Relaxed structures: Si0.375Ge0.625/Ge0.875Sn0.125 on Si0.25Ge0.75(110)

Each layer is strained to the substrate's lattice, and an alloy is one quasirandom cell.

A superlattice of the two layers (Ge96Si24Sn8), relaxed in r2SCAN:
128
Lattice="7.9139 0 0 0 11.192 0 0 0 32.2656" pbc="T T T"
Si 0.008 0.035 0.993
Si 3.96 0.062 1.009
Ge 1.999 4.124 1.035
Ge 5.918 4.133 1.047
Ge 3.956 5.575 0.986
Ge 2 9.851 1.038
Ge 0.005 5.492 1.093
Ge 5.928 9.939 1.103
Ge 3.981 1.37 3.009
Ge 7.9 1.375 2.994
Ge 1.994 2.757 3.031
Si 5.928 2.762 3.011
Ge 0.035 7.033 2.982
Ge 3.929 7.034 2.965
Si 1.981 8.445 2.997
Ge 5.94 8.434 3.015
Si 5.938 4.17 4.903
Ge 7.889 5.573 4.937
Si 1.979 9.808 4.92
Si 3.957 11.129 4.935
Ge 1.978 4.18 4.99
Ge 3.985 5.583 4.952
Si 5.94 9.827 4.964
Si 0.006 11.155 4.961
Si 0.027 1.363 6.881
Ge 3.931 1.362 6.878
Si 1.954 2.74 6.896
Ge 5.963 2.762 6.858
Si 3.968 7.003 6.885
Ge 7.903 7.005 6.897
Ge 2.006 8.396 6.869
Ge 5.908 8.408 6.887
Si 0.002 0.021 8.829
Ge 1.98 4.157 8.829
Ge 3.954 5.61 8.834
Si 3.958 0.007 8.857
Ge 5.934 4.165 8.878
Ge 0.004 5.591 8.871
Ge 1.981 9.822 8.877
Ge 5.936 9.848 8.853
Ge 3.99 1.366 10.829
Ge 7.882 1.368 10.828
Ge 1.984 2.76 10.824
Si 5.931 2.785 10.844
Ge 0.028 7.033 10.837
Ge 3.931 7.031 10.838
Si 1.976 8.435 10.844
Ge 5.94 8.445 10.852
Ge 1.978 4.162 12.805
Si 5.933 4.165 12.753
Ge 3.98 5.573 12.813
Ge 7.889 5.554 12.774
Si 1.979 9.819 12.751
Si 5.934 9.843 12.8
Si 3.952 11.149 12.777
Si 0.005 11.165 12.805
Si 0.027 1.378 14.717
Ge 3.923 1.379 14.718
Si 1.95 2.755 14.73
Ge 5.96 2.756 14.701
Si 3.959 6.998 14.742
Ge 7.908 6.998 14.728
Ge 2.004 8.392 14.687
Ge 5.906 8.388 14.702
Ge 7.904 0.008 16.704
Ge 1.974 4.183 16.659
Ge 5.932 4.183 16.696
Ge 3.963 5.61 16.704
Ge 7.9 5.597 16.712
Ge 1.974 9.77 16.71
Ge 5.937 9.779 16.691
Ge 3.963 11.172 16.728
Ge 1.986 2.741 18.608
Ge 3.976 1.403 18.704
Ge 7.888 1.411 18.721
Ge 5.918 2.844 18.739
Ge 7.874 6.981 18.717
Ge 1.974 8.329 18.68
Ge 5.929 8.448 18.721
Ge 3.987 6.977 18.752
Ge 7.837 5.581 20.697
Ge 5.915 9.917 20.686
Ge 7.857 0.135 20.812
Ge 4.006 0.168 20.797
Sn 1.992 4.105 20.783
Ge 5.905 4.165 20.822
Ge 4.013 5.669 20.833
Sn 1.992 9.784 20.824
Ge 3.985 1.392 22.941
Ge 7.88 1.384 22.94
Ge 5.935 2.842 22.927
Sn 0.046 6.883 22.908
Ge 3.932 6.916 22.94
Sn 5.87 8.555 22.875
Ge 1.973 2.747 22.995
Ge 2.068 8.407 23.008
Ge 3.964 0.04 25.011
Ge 7.913 0.023 25.002
Ge 1.994 4.149 25.001
Ge 5.917 4.147 25.002
Ge 3.968 5.575 24.99
Ge 1.996 9.798 25.001
Ge 7.901 5.499 25.07
Ge 5.927 9.865 25.069
Ge 3.965 1.402 27.024
Ge 7.904 1.415 27.026
Ge 1.995 2.741 26.956
Ge 5.914 2.816 27.045
Ge 3.984 6.979 27.016
Ge 7.883 6.983 27.001
Ge 1.98 8.341 26.966
Ge 5.93 8.439 27.022
Ge 7.835 5.602 28.997
Ge 5.922 9.896 28.993
Ge 4.011 0.141 29.099
Ge 7.858 0.121 29.109
Sn 1.99 4.126 29.111
Ge 5.909 4.171 29.111
Ge 4.018 5.681 29.108
Sn 1.991 9.767 29.132
Ge 3.994 1.373 31.241
Ge 7.877 1.367 31.241
Ge 5.938 2.846 31.219
Sn 0.041 6.892 31.212
Ge 3.938 6.922 31.216
Sn 5.87 8.573 31.201
Ge 1.976 2.726 31.297
Ge 2.07 8.41 31.33
